Relaxed structures from a DFT study of a Si dangling bond (backed by three Si) near the interface of HfO2/SiO2 on Si(001)

They can include metastable forms and reference structures, such as a clean host or a free molecule. Learned potentials proposed many of the starting structures, and made any amorphous part.

A reaction's end (H4Hf33O130Si122), relaxed in r2SCAN:
289
Lattice="10.8885 0 0 0 10.8885 0 1.0762 -0.3654 37.9438" pbc="T T T"
O 2.873 2.717 0.124
O 8.336 8.099 0.181
Si 9.477 9.258 0.247
Si 4.05 3.845 0.27
Si 1.608 1.724 0.4
Si 2.021 7.037 0.357
Si 4.122 9.374 0.397
Si 7.529 1.787 0.548
Si 7.217 6.96 0.48
Si 9.201 3.567 0.584
Si 0.261 8.136 1.523
Si 2.844 0.038 1.59
Si 5.694 2.769 1.633
Si 8.502 0.009 1.696
Si 3.046 5.452 1.702
Si 5.651 8.184 1.726
Si 0.119 2.754 1.837
Si 8.327 5.371 1.777
Si 4.292 1.362 2.953
Si 9.805 6.78 2.977
Si 1.551 9.517 2.979
Si 7.054 9.559 3.028
Si 1.581 4.145 3.053
Si 6.948 4.088 3.14
Si 4.362 6.789 3.111
Si 9.804 1.281 3.176
Si 8.425 8.152 4.349
Si 5.648 0.01 4.363
Si 2.952 2.724 4.353
Si 8.369 2.69 4.423
Si 0.235 5.476 4.422
Si 2.932 8.174 4.368
Si 5.667 5.452 4.516
Si 0.278 10.822 4.474
Si 4.308 9.523 5.747
Si 7 1.344 5.762
Si 1.636 1.354 5.766
Si 4.271 4.065 5.783
Si 9.756 4.074 5.757
Si 1.589 6.831 5.766
Si 7.082 6.819 5.785
Si 9.756 9.481 5.777
Si 2.976 -0.001 7.144
Si 8.379 -0.024 7.095
Si 0.245 2.709 7.106
Si 5.655 2.71 7.118
Si 8.417 5.434 7.146
Si 2.932 5.457 7.117
Si 0.226 8.144 7.149
Si 5.685 8.168 7.122
Si 9.749 1.339 8.443
Si 4.34 1.358 8.51
Si 1.585 4.098 8.473
Si 7.018 4.063 8.473
Si 4.319 6.786 8.482
Si 9.765 6.793 8.525
Si 1.594 9.511 8.486
Si 7.049 9.522 8.491
Si 11.07 -0.045 9.814
Si 8.384 2.69 9.806
Si 2.978 2.766 9.818
Si 2.978 8.165 9.845
Si 5.719 0.002 9.858
Si 5.672 5.415 9.852
Si 11.124 5.426 9.869
Si 8.385 8.152 9.873
Si 1.568 1.374 11.047
Si 7.103 1.323 11.244
Si 9.691 4.075 11.17
Si 1.619 6.796 11.205
Si 6.998 6.794 11.218
Si 4.38 9.517 11.2
Si 4.347 4.061 11.269
Si 9.732 9.508 11.265
Si 2.945 0.063 12.382
Si 11.049 2.631 12.401
Si 5.76 2.679 12.614
Si 8.351 5.444 12.568
Si 3.025 5.512 12.596
Si 11.138 8.142 12.571
Si 5.708 8.173 12.64
Si 8.352 -0.078 12.706
Si 1.47 4.102 13.628
Si 1.699 9.564 13.745
Si 4.567 0.991 13.781
Si 9.802 1.315 13.93
Si 9.719 6.828 13.931
Si 7.031 4.098 14.033
Si 4.271 6.932 14.061
Si 6.958 9.505 14.178
H 3.852 2.272 14.579
Si 0.599 0.168 15.127
Si 2.453 2.7 15.124
Si 10.92 5.208 15.071
Si 8.748 2.959 15.2
Si 3.353 8.824 15.233
Si 5.86 5.761 15.309
O 1.698 1.339 15.516
Si 8.225 7.876 15.455
Si 5.175 10.431 15.492
O 9.876 4.069 15.685
O 7.08 6.747 15.766
H 0.868 5.789 16.144
O 8.203 2.2 16.538
O 2.902 3.465 16.453
O 11.239 10.299 16.561
O 5.109 5.398 16.715
O 2.496 8.66 16.672
O 8.9 8.14 16.943
Si 1.308 9.382 17.526
O 6.453 3.546 17.893
Si 7.849 2.735 18.023
Si 2.545 3.445 18.034
O 10.01 5.959 17.977
Si 5.31 4.661 18.13
O 1.03 4.029 18.172
Si 9.776 7.553 18.187
O 11.219 8.287 18.212
O 9.189 3.526 18.529
O 2.653 1.938 18.573
O 3.821 4.242 18.664
Si 10.452 4.56 18.684
O 1.985 10.28 18.692
O 7.452 1.525 18.988
O 5.954 5.587 19.293
Si 2.066 0.779 19.524
O 9.001 7.781 19.627
O 11.445 1.282 19.887
O 6.655 10.095 19.99
O 10.666 4.839 20.248
Si 7.526 0.563 20.267
O 9.12 0.268 20.455
Si 6.37 5.208 20.816
O 2.931 0.613 20.874
Si 10.385 1.049 21.058
O 7.806 4.545 21.106
Si 9.182 8.015 21.226
Hf 5.981 8.824 21.314
O 5.261 4.177 21.436
O 6.362 6.684 21.512
O 10.349 8.976 21.602
O 7.07 1.231 21.657
O 3.234 5.78 21.666
O 10.029 2.439 21.894
Hf 9.688 4.483 21.856
O 4.13 8.254 21.889
O 9.298 6.606 22.084
O 7.838 8.594 22.054
O 2.831 3.166 22.171
Si 3.869 4.388 22.196
O 1.532 7.717 22.158
O 11.045 0.303 22.34
Si 2.997 7.207 22.375
O 5.375 10.302 22.58
Hf 3.137 1.055 22.79
Hf 0.68 9.255 23.132
O 11.277 4.835 23.157
Hf 7.566 6.664 23.337
O 2.572 9.978 23.291
Hf 6.566 0.87 23.541
O 4.889 1.98 23.587
O 1.581 1.833 23.743
O 6.457 5.031 23.82
O 3.825 4.622 23.853
Hf 10.426 1.559 23.96
O 8.4 2.009 24.006
O 8.845 4.89 23.957
O 5.864 7.638 24.045
O 3.331 7.227 24.05
Hf 4.424 9.216 24.129
Hf 1.832 3.848 24.18
Hf 10.418 6.055 24.74
O 11.45 7.849 24.668
O 10.62 10.621 24.735
O 8.717 7.474 24.793
O 6.211 10.165 24.893
Hf 7.489 3.628 25.015
Hf 5.027 5.943 24.986
O 3.708 0.353 25.061
O 10.987 3.089 25.263
O 6.571 1.69 25.548
O 1.366 5.499 25.475
Hf 4.53 2.216 25.725
O 2.706 3.028 25.904
O 5.575 4.029 25.93
Hf 2.146 7.334 26.013
O 3.706 8.789 26.033
O 6.689 6.286 26.325
O 3.748 6.039 26.51
O 8.592 9.785 26.526
O 9.775 6.009 26.612
Hf 6.807 -0.231 26.759
O 1.445 0.79 26.849
Hf 8.285 7.602 26.788
Hf 10.511 10.435 26.791
O 7.984 3.772 26.907
O 1.27 9.135 26.871
Hf 3.01 10.489 26.908
O 9.914 1.467 27.035
Hf 0.928 2.729 27.16
O 4.683 0.903 27.354
O 6.485 8.828 27.556
Hf 6.498 4.929 27.893
O 9.961 7.958 28.023
O 1.936 6.919 28.073
O 7.257 1.146 28.191
O 10.378 3.927 28.203
O 2.229 3.805 28.32
Hf 8.865 2.509 28.378
O 4.894 3.678 28.452
Hf 3.367 5.485 28.493
O 8.01 6.185 28.552
Hf 9.942 5.867 28.753
O 5.213 6.4 28.848
O 2.761 9.733 28.868
O 10.609 10.347 28.873
Hf 0.823 8.524 28.977
Hf 5.588 1.891 29.203
O 0.916 1.879 29.346
O 7.288 3.482 29.404
Hf 5.756 8.339 29.388
O 5.401 10.494 29.658
O 3.719 1.516 29.895
O 11.059 6.946 30.113
Hf 2.349 2.98 30.199
O 9.268 1.892 30.272
O 2.899 5.122 30.381
O 7.371 8.21 30.367
Hf 3.598 10.373 30.521
Hf 10.89 0.501 30.583
O 9.527 4.675 30.74
O 4.396 8.48 30.888
O 0.91 9.371 30.884
O 5.843 2.509 31.235
Hf 7.919 3.252 31.394
O 1.935 0.866 31.602
O 1.046 3.696 31.651
Si 7.701 8.411 31.936
Si 10.568 4.511 31.956
O 3.494 3.387 32.069
O 7.063 4.936 32.072
Hf 11.155 7.875 32.136
O 9.163 7.851 32.2
O 9.872 0.1 32.272
O 2.386 7.218 32.255
O 7.451 9.96 32.304
Si 4.822 2.603 32.51
Hf 2.505 5.191 32.457
O 7.799 1.714 32.626
O 11.226 5.821 32.621
O 3.198 9.842 32.696
O 6.493 7.597 32.756
Si 8.398 0.253 32.916
O 4.25 1.119 32.877
O 4.716 5.95 32.942
Si 2.735 0.48 32.989
Hf 4.046 7.958 32.955
O 9.752 3.596 33.06
Si 6.366 5.944 33.09
O 5.436 3.315 33.842
O 11.19 8.722 33.927
O 1.915 0.78 34.311
O 2.429 5.2 34.418
O 8.255 0.066 34.538
O 7.178 5.838 34.502
Si 9.975 3.439 34.721
O 3.405 7.62 34.813
O 11.501 2.885 35.062
O 9.25 7.467 35.235
O 3.481 2.54 35.322
O 8.781 2.511 35.251
O 9.632 4.914 35.274
Si 1.949 1.959 35.436
Si 5.108 2.795 35.369
Si 2.434 6.453 35.436
Si 10.748 8.137 35.356
O 6.192 1.567 35.517
Si 8.478 6.06 35.465
Si 7.806 1.24 35.552
O 11.815 6.979 35.727
O 5.44 3.804 36.609
O 10.804 9.222 36.595
O 1.861 1.267 36.9
O 2.866 5.88 36.897
O 8.159 0.774 37.048
O 7.861 5.988 36.966
H 5.85 9.578 37.13
H 10.764 3.628 37.201
O 4.119 7.871 37.864

A reaction's end (H4Hf33O130Si122), relaxed in r2SCAN:
289
Lattice="10.8885 0 0 0 10.8885 0 1.0762 -0.3654 37.9438" pbc="T T T"
O 2.86 2.732 0.128
O 8.323 8.116 0.182
Si 9.467 9.271 0.247
Si 4.04 3.857 0.272
Si 1.597 1.737 0.404
Si 2.01 7.05 0.36
Si 4.109 9.39 0.403
Si 7.206 6.973 0.481
Si 7.517 1.8 0.552
Si 9.188 3.581 0.589
Si 0.248 8.149 1.527
Si 2.832 0.054 1.599
Si 5.681 2.783 1.638
Si 8.491 0.023 1.699
Si 3.035 5.466 1.706
Si 5.639 8.198 1.729
Si 0.107 2.768 1.84
Si 8.314 5.387 1.782
Si 4.277 1.38 2.962
Si 9.79 6.797 2.984
Si 1.535 9.533 2.985
Si 7.04 9.576 3.033
Si 6.933 4.105 3.145
Si 1.567 4.161 3.057
Si 4.348 6.807 3.115
Si 9.789 1.298 3.181
Si 5.635 0.03 4.371
Si 2.934 2.741 4.364
Si 8.354 2.708 4.429
Si 0.22 5.493 4.428
Si 2.917 8.192 4.374
Si 8.409 8.169 4.356
Si 5.651 5.469 4.522
Si 0.262 10.839 4.481
Si 1.612 1.375 5.777
Si 6.986 1.366 5.772
Si 4.256 4.084 5.791
Si 9.739 4.094 5.765
Si 1.573 6.848 5.772
Si 7.063 6.839 5.794
Si 4.29 9.545 5.753
Si 9.74 9.501 5.785
Si 8.366 -0.001 7.105
Si 0.219 2.73 7.123
Si 5.641 2.733 7.13
Si 2.915 5.474 7.126
Si 5.667 8.193 7.129
Si 2.956 0.02 7.151
Si 8.398 5.452 7.154
Si 0.21 8.162 7.155
Si 4.319 1.382 8.517
Si 9.721 1.363 8.469
Si 1.566 4.117 8.485
Si 7.003 4.085 8.491
Si 4.299 6.811 8.486
Si 9.748 6.81 8.531
Si 1.574 9.531 8.493
Si 7.032 9.549 8.498
Si 11.06 -0.019 9.825
Si 8.351 2.709 9.847
Si 2.959 2.786 9.832
Si 5.697 0.027 9.864
Si 5.652 5.448 9.858
Si 11.102 5.445 9.88
Si 2.954 8.182 9.852
Si 8.371 8.179 9.874
Si 1.566 1.382 11.072
Si 9.687 4.086 11.194
Si 1.588 6.823 11.216
Si 6.993 6.818 11.222
Si 4.356 9.539 11.196
Si 7.03 1.361 11.285
Si 4.321 4.107 11.271
Si 9.709 9.539 11.265
Si 2.97 0.088 12.404
Si 11.064 2.658 12.432
Si 2.967 5.516 12.605
Si 8.342 5.463 12.577
Si 5.682 8.184 12.632
Si 11.113 8.175 12.58
Si 8.332 -0.037 12.697
Si 5.68 2.73 12.659
Si 1.531 4.043 13.713
Si 1.671 9.61 13.75
Si 4.282 1.314 13.936
Si 9.788 1.327 13.93
Si 9.736 6.817 13.936
Si 7.016 4.122 14.033
Si 4.255 6.921 14.049
Si 7.004 9.484 14.158
Si 2.625 2.519 15.07
Si 10.941 5.184 15.078
Si 0.56 0.186 15.169
Si 8.731 2.969 15.193
Si 3.279 8.774 15.227
Si 5.095 10.401 15.246
Si 5.85 5.768 15.315
Si 8.242 7.848 15.464
O 1.57 1.392 15.617
O 9.848 4.085 15.685
O 7.061 6.767 15.772
H 0.845 5.812 16.159
O 3.053 3.34 16.407
O 8.18 2.189 16.521
H 5.369 -0.057 16.648
O 11.198 10.249 16.57
O 5.105 5.416 16.722
O 2.489 8.652 16.694
O 8.91 8.106 16.952
Si 1.283 9.364 17.542
O 6.471 3.559 17.885
Si 7.855 2.726 18.013
Si 2.587 3.39 17.956
O 10.026 5.92 17.986
O 1.062 3.984 18.079
Si 5.308 4.656 18.125
Si 9.784 7.511 18.195
O 11.223 8.249 18.232
O 9.218 3.481 18.507
O 2.677 1.904 18.564
O 3.822 4.218 18.639
Si 10.496 4.504 18.646
O 1.963 10.266 18.701
O 7.438 1.516 18.976
O 5.943 5.581 19.294
Si 2.067 0.771 19.525
O 9.001 7.748 19.627
O 0.566 1.293 19.89
O 6.663 10.083 19.985
O 10.721 4.76 20.217
Si 7.53 0.557 20.258
O 9.127 0.27 20.436
Si 6.383 5.198 20.808
O 2.932 0.597 20.874
Si 10.388 1.046 21.053
O 7.827 4.542 21.081
Si 9.195 8.002 21.222
Hf 5.995 8.812 21.315
O 5.281 4.165 21.439
O 6.379 6.672 21.509
O 10.365 8.965 21.582
O 7.077 1.22 21.652
O 3.25 5.769 21.663
Hf 9.716 4.478 21.826
O 10.028 2.43 21.898
O 4.142 8.243 21.879
O 9.32 6.593 22.078
O 7.855 8.582 22.052
O 2.846 3.154 22.169
Si 3.885 4.376 22.193
O 1.545 7.706 22.151
O 11.041 0.292 22.334
Si 3.009 7.196 22.369
O 5.387 10.29 22.577
Hf 3.145 1.046 22.787
O 11.289 4.825 23.145
Hf 0.688 9.245 23.122
Hf 7.579 6.648 23.331
O 2.58 9.967 23.287
Hf 6.575 0.86 23.538
O 4.899 1.97 23.584
O 1.587 1.823 23.734
O 6.467 5.02 23.818
O 3.836 4.612 23.85
O 8.856 4.876 23.949
Hf 10.431 1.551 23.956
O 8.405 1.994 24.006
O 3.342 7.219 24.044
O 5.876 7.628 24.037
Hf 4.433 9.206 24.126
Hf 1.842 3.838 24.173
Hf 10.426 6.043 24.732
O 11.458 7.839 24.659
O 10.63 10.613 24.731
O 8.726 7.463 24.786
O 6.216 10.157 24.892
Hf 7.5 3.618 25.011
Hf 5.036 5.935 24.982
O 3.713 0.346 25.056
O 10.995 3.083 25.257
O 6.577 1.682 25.546
O 1.375 5.49 25.466
Hf 4.538 2.21 25.721
O 2.713 3.02 25.898
O 5.584 4.022 25.928
Hf 2.152 7.327 26.008
O 3.712 8.782 26.029
O 6.695 6.282 26.322
O 3.755 6.033 26.505
O 8.598 9.779 26.521
O 9.785 6.004 26.607
Hf 6.814 -0.236 26.757
O 1.451 0.785 26.847
Hf 8.294 7.596 26.782
Hf 10.517 10.43 26.787
O 7.991 3.767 26.904
O 1.276 9.129 26.866
Hf 3.016 10.483 26.903
O 9.919 1.462 27.032
Hf 0.934 2.724 27.156
O 4.686 0.898 27.351
O 6.49 8.825 27.555
Hf 6.504 4.924 27.89
O 9.968 7.953 28.018
O 1.94 6.912 28.068
O 7.261 1.142 28.19
O 10.384 3.922 28.2
O 2.235 3.799 28.317
Hf 8.871 2.504 28.376
O 4.9 3.676 28.45
Hf 3.373 5.48 28.49
O 8.018 6.181 28.546
Hf 9.95 5.863 28.748
O 5.219 6.397 28.845
O 2.767 9.729 28.864
O 10.615 10.342 28.87
Hf 0.829 8.521 28.974
Hf 5.592 1.887 29.202
O 0.919 1.876 29.344
O 7.293 3.479 29.401
Hf 5.759 8.337 29.386
O 5.403 10.494 29.657
O 3.721 1.515 29.894
O 11.064 6.945 30.11
Hf 2.35 2.978 30.198
O 9.272 1.889 30.27
O 2.9 5.12 30.377
O 7.374 8.211 30.366
Hf 3.599 10.371 30.518
Hf 10.893 0.498 30.581
O 9.531 4.673 30.737
O 4.398 8.479 30.886
O 0.916 9.37 30.881
O 5.845 2.509 31.235
Hf 7.922 3.253 31.392
O 1.936 0.866 31.601
O 1.049 3.696 31.651
Si 7.704 8.411 31.935
Si 10.57 4.512 31.955
O 3.497 3.388 32.067
O 7.065 4.935 32.071
Hf 11.158 7.876 32.135
O 9.166 7.85 32.196
O 9.874 0.099 32.272
O 2.388 7.219 32.253
O 7.455 9.959 32.307
Si 4.825 2.604 32.509
Hf 2.508 5.192 32.456
O 7.802 1.714 32.624
O 11.229 5.823 32.619
O 3.2 9.844 32.694
O 6.495 7.597 32.753
Si 8.401 0.253 32.916
O 4.251 1.121 32.879
O 4.717 5.951 32.94
Si 2.737 0.482 32.989
Hf 4.049 7.96 32.954
O 9.752 3.6 33.059
Si 6.367 5.944 33.089
O 5.435 3.319 33.842
O 11.189 8.726 33.925
O 1.916 0.783 34.31
O 2.429 5.205 34.418
O 8.255 0.071 34.54
O 7.177 5.84 34.502
Si 9.973 3.445 34.721
O 3.406 7.624 34.811
O 11.499 2.889 35.061
O 8.778 2.517 35.249
O 9.248 7.472 35.234
O 3.478 2.544 35.322
O 9.63 4.919 35.275
Si 1.947 1.962 35.436
Si 5.106 2.801 35.37
Si 2.433 6.46 35.436
Si 10.746 8.143 35.355
O 6.19 1.572 35.517
Si 8.476 6.065 35.466
Si 7.804 1.247 35.552
O 11.814 6.986 35.725
O 5.435 3.809 36.611
O 10.799 9.229 36.594
O 1.856 1.274 36.901
O 2.863 5.892 36.899
O 7.857 5.998 36.967
O 8.153 0.785 37.051
H 5.838 9.596 37.137
H 10.75 3.64 37.204
O 4.104 7.888 37.869

A reaction's end (H4Hf33O130Si122), relaxed in r2SCAN:
289
Lattice="10.8885 0 0 0 10.8885 0 1.0762 -0.3654 37.9438" pbc="T T T"
O 2.833 2.752 0.125
O 8.293 8.136 0.174
Si 9.443 9.285 0.239
Si 4.017 3.872 0.267
Si 1.573 1.752 0.4
Si 1.983 7.063 0.356
Si 4.077 9.406 0.389
Si 7.495 1.817 0.547
Si 7.181 6.988 0.472
Si 9.163 3.6 0.58
Si 0.22 8.164 1.519
Si 2.804 0.07 1.59
Si 5.655 2.797 1.63
Si 8.466 0.039 1.69
Si 3.011 5.481 1.699
Si 5.608 8.214 1.711
Si 0.079 2.785 1.83
Si 8.287 5.404 1.774
Si 4.246 1.398 2.951
Si 1.536 4.181 3.045
Si 9.759 6.816 2.974
Si 1.503 9.551 2.974
Si 7.006 9.595 3.014
Si 6.903 4.125 3.135
Si 4.319 6.827 3.104
Si 9.759 1.317 3.171
Si 2.901 2.76 4.349
Si 8.373 8.191 4.338
Si 5.601 0.046 4.356
Si 8.322 2.727 4.417
Si 0.188 5.511 4.416
Si 2.885 8.21 4.361
Si 0.23 -0.03 4.47
Si 5.619 5.489 4.51
Si 4.252 9.567 5.739
Si 1.577 1.398 5.763
Si 6.948 1.383 5.754
Si 4.22 4.104 5.775
Si 9.704 4.116 5.751
Si 1.539 6.868 5.758
Si 7.027 6.867 5.777
Si 9.7 9.521 5.767
Si 2.916 0.042 7.135
Si 8.327 0.019 7.088
Si 5.602 2.748 7.11
Si 11.073 2.754 7.108
Si 2.879 5.493 7.111
Si 8.361 5.481 7.131
Si 5.627 8.216 7.115
Si 11.057 8.18 7.134
Si 9.68 1.386 8.446
Si 4.275 1.404 8.501
Si 1.53 4.14 8.473
Si 6.96 4.116 8.455
Si 4.258 6.833 8.47
Si 9.711 6.831 8.514
Si 1.523 9.555 8.47
Si 6.99 9.573 8.483
Si 11.011 0.004 9.806
Si 5.654 0.053 9.848
Si 2.916 2.806 9.822
Si 8.315 2.754 9.802
Si 5.608 5.459 9.835
Si 2.9 8.204 9.823
Si 11.065 5.469 9.867
Si 8.329 8.198 9.852
Si 1.521 1.396 11.054
Si 6.976 1.44 11.233
Si 9.655 4.101 11.175
Si 6.963 6.819 11.19
Si 1.541 6.853 11.205
Si 4.293 9.563 11.164
Si 9.653 9.563 11.247
Si 4.273 4.133 11.262
Si 2.934 0.12 12.391
Si 11.025 2.666 12.419
Si 8.278 0.051 12.627
Si 2.92 5.543 12.595
Si 8.303 5.465 12.556
Si 5.598 8.15 12.568
Si 11.081 8.228 12.568
Si 5.625 2.759 12.661
Si 1.511 4.038 13.7
Si 1.651 9.639 13.745
Si 4.271 1.291 13.935
Si 9.751 1.341 13.929
Si 9.743 6.796 13.888
Si 6.593 9.808 13.884
Si 6.986 4.145 14.034
Si 4.195 6.949 14.05
H 7.906 9.135 15.008
Si 2.623 2.517 15.051
Si 10.935 5.178 15.064
Si 0.537 0.197 15.173
Si 8.706 2.986 15.192
Si 3.301 8.856 15.209
Si 5.83 5.822 15.286
Si 8.372 7.739 15.54
Si 5.062 10.526 15.462
O 1.536 1.418 15.611
O 9.814 4.115 15.679
O 6.989 6.928 15.663
H 0.817 5.829 16.146
O 3.081 3.331 16.386
O 8.199 2.191 16.526
O 11.186 10.25 16.576
O 5.176 5.456 16.732
O 2.48 8.668 16.661
O 8.957 7.975 17.032
Si 1.298 9.373 17.535
Si 2.648 3.368 17.944
O 6.54 3.59 17.901
Si 7.896 2.715 18.027
O 1.122 3.947 18.091
Si 5.363 4.673 18.124
O 10.123 5.874 18.055
Si 9.869 7.452 18.276
O 11.269 8.248 18.26
O 9.28 3.436 18.523
O 2.747 1.889 18.564
O 3.879 4.21 18.615
Si 10.567 4.442 18.689
O 1.976 10.274 18.695
O 7.461 1.513 18.99
O 5.97 5.595 19.311
Si 2.112 0.771 19.525
O 9.059 7.7 19.681
O 0.62 1.318 19.903
O 6.724 10.061 19.997
Si 7.578 0.543 20.264
O 10.784 4.687 20.261
O 9.182 0.271 20.423
Si 6.411 5.192 20.819
O 2.975 0.581 20.875
Si 10.437 1.044 21.058
O 7.859 4.537 21.083
Si 9.227 7.982 21.272
Hf 6.028 8.799 21.321
O 5.308 4.157 21.444
O 6.41 6.66 21.531
O 10.38 8.966 21.62
O 7.13 1.195 21.664
O 3.273 5.757 21.67
O 10.052 2.412 21.919
Hf 9.738 4.456 21.852
O 4.175 8.228 21.888
O 9.36 6.575 22.125
O 7.88 8.561 22.081
O 2.872 3.141 22.169
Si 3.909 4.364 22.197
O 1.573 7.702 22.153
O 11.096 0.288 22.335
Si 3.036 7.186 22.374
O 5.423 10.273 22.582
Hf 3.17 1.038 22.788
Hf 0.724 9.24 23.138
O 11.311 4.813 23.162
O 2.617 9.957 23.292
Hf 7.598 6.633 23.357
Hf 6.604 0.846 23.545
O 4.926 1.954 23.584
O 1.617 1.816 23.747
O 6.486 5.002 23.83
O 3.859 4.596 23.856
Hf 10.459 1.54 23.962
O 8.431 1.98 24.023
O 8.877 4.859 23.971
O 3.365 7.206 24.051
O 5.897 7.612 24.056
Hf 4.461 9.193 24.133
Hf 1.866 3.829 24.186
Hf 10.446 6.036 24.742
O 11.484 7.829 24.666
O 10.653 10.599 24.734
O 8.748 7.456 24.803
O 6.238 10.146 24.9
Hf 7.52 3.603 25.025
Hf 5.054 5.92 24.993
O 3.735 0.338 25.064
O 11.017 3.07 25.265
O 1.395 5.48 25.478
O 6.596 1.669 25.555
Hf 4.556 2.198 25.723
O 2.734 3.012 25.911
O 5.602 4.009 25.941
Hf 2.173 7.318 26.017
O 3.73 8.774 26.034
O 6.714 6.271 26.329
O 3.774 6.023 26.515
O 8.615 9.771 26.529
O 9.805 5.995 26.617
Hf 6.833 -0.243 26.765
O 1.466 0.775 26.85
Hf 8.31 7.588 26.794
Hf 10.534 10.421 26.793
O 8.009 3.758 26.916
O 1.293 9.121 26.871
Hf 3.032 10.476 26.907
O 9.933 1.452 27.037
Hf 0.949 2.714 27.164
O 4.701 0.895 27.358
O 6.503 8.818 27.561
Hf 6.52 4.917 27.899
O 9.985 7.947 28.024
O 1.959 6.906 28.076
O 7.275 1.133 28.2
O 10.4 3.912 28.208
O 2.247 3.792 28.325
Hf 8.887 2.494 28.383
O 4.911 3.675 28.463
Hf 3.391 5.47 28.499
O 8.034 6.173 28.554
Hf 9.966 5.853 28.754
O 5.234 6.391 28.853
O 2.781 9.723 28.869
O 10.628 10.335 28.874
Hf 0.845 8.513 28.979
Hf 5.602 1.881 29.207
O 0.928 1.866 29.346
O 7.305 3.468 29.406
Hf 5.765 8.333 29.39
O 5.413 10.491 29.665
O 3.73 1.511 29.898
O 11.078 6.937 30.114
Hf 2.356 2.971 30.204
O 9.285 1.884 30.279
O 2.906 5.116 30.384
O 7.382 8.208 30.365
Hf 3.608 10.369 30.523
Hf 10.902 0.491 30.586
O 9.537 4.671 30.735
O 4.404 8.476 30.89
O 0.925 9.364 30.886
O 5.85 2.506 31.239
Hf 7.928 3.248 31.396
O 1.943 0.863 31.603
O 1.051 3.691 31.653
Si 7.709 8.404 31.935
Si 10.574 4.509 31.955
O 3.497 3.382 32.071
O 7.066 4.931 32.066
Hf 11.162 7.87 32.135
O 9.169 7.84 32.196
O 9.879 0.091 32.276
O 2.39 7.216 32.256
O 7.46 9.951 32.31
Si 4.827 2.601 32.51
Hf 2.511 5.188 32.459
O 7.805 1.707 32.624
O 11.232 5.818 32.622
O 6.496 7.591 32.75
O 3.205 9.841 32.699
Si 8.405 0.247 32.918
O 4.256 1.118 32.884
O 4.716 5.946 32.938
Si 2.741 0.478 32.992
Hf 4.051 7.956 32.956
O 9.746 3.599 33.055
Si 6.366 5.939 33.083
O 5.434 3.322 33.842
O 11.186 8.729 33.922
O 1.912 0.782 34.308
O 2.426 5.204 34.42
O 8.252 0.07 34.542
O 7.174 5.835 34.497
Si 9.966 3.446 34.717
O 3.405 7.622 34.812
O 11.491 2.89 35.054
O 8.769 2.52 35.245
O 9.243 7.473 35.228
O 3.471 2.545 35.317
O 9.625 4.921 35.27
Si 1.939 1.965 35.43
Si 5.098 2.804 35.367
Si 2.426 6.461 35.435
Si 10.739 8.147 35.35
Si 7.794 1.249 35.547
O 6.181 1.575 35.514
Si 8.471 6.066 35.46
O 11.808 6.991 35.722
O 5.421 3.816 36.606
O 10.786 9.236 36.587
O 1.839 1.281 36.895
O 2.848 5.893 36.9
O 8.138 0.792 37.049
O 7.846 6.003 36.958
H 5.8 9.613 37.121
H 10.728 3.659 37.196
O 4.068 7.907 37.86
